Relaxed structures: MoSSe on HfS2

In the stack, the two sheets are strained by up to about 3% to share a cell.

The stack (Hf3Mo4S10Se4), relaxed in r2SCAN+rVV10:
21
Lattice="6.3832 0 0 -3.1916 5.528 0 0 0 23.5065" pbc="T T F"
S -1.064 1.843 7.025
S 2.128 3.686 7.025
S -1.064 5.527 7.024
Hf 0.001 0 8.437
Hf 3.192 1.842 8.435
Hf 0 3.686 8.436
S 1.068 1.842 9.848
S 4.252 0.002 9.852
S 4.255 3.684 9.854
Se 0.305 2.014 13.279
Se 3.501 2.011 13.269
Se -1.283 4.78 13.271
Se 1.909 4.773 13.274
Mo 0.31 0.17 14.985
Mo 3.503 0.17 14.984
Mo -1.288 2.936 14.985
Mo 1.906 2.933 14.985
S 0.309 2.013 16.524
S 3.501 2.013 16.524
S -1.285 4.778 16.524
S 1.906 4.776 16.524
